Relaxed structures from a DFT study of these cases:
- bulk wurtzite ZnO; stress-free
- bulk rock-salt NbN; stress-free
- a shorted capacitor of wurtzite ZnO (0001) between N-ended NbN(111) electrodes; 8 cation planes thick, rock-salt NbN strained to fit the film, abrupt single-domain model

They can include metastable forms, forms that only their symmetry keeps from distorting, and reference structures, such as a clean host or a free molecule. Many lattices were held, and may come from another functional. Learned potentials proposed many of the starting structures, and made any amorphous part.

A periodic stack of film and electrode (4 N, 3 Nb, 8 O and 8 Zn atoms), relaxed in r2SCAN+rVV10 with its third lattice vector free:
23
Lattice="3.2273 0 0 -1.6136 2.7949 0 1.6245 0.9237 29.6785" pbc="T T T"
Zn 1.606 2.789 0.008
O 1.612 2.789 1.973
Zn 1.612 0.926 2.613
O 1.617 0.93 4.578
Zn 1.616 2.793 5.214
O 1.624 2.797 7.179
Zn 1.624 0.934 7.81
O 1.624 0.934 9.777
Zn 1.623 2.797 10.411
O 1.631 2.803 12.378
Zn 1.632 0.94 13.013
O 1.628 0.943 14.981
Zn 1.629 2.806 15.615
O 1.613 2.811 17.58
Zn 1.611 0.949 18.235
N 1.618 0.939 20.229
Nb 3.277 1.844 21.224
N 1.617 2.8 22.462
Nb 1.584 0.951 23.673
N 3.22 1.871 24.769
Nb 3.249 1.842 26.791
N 1.615 2.78 27.087
O 3.23 1.85 29.038
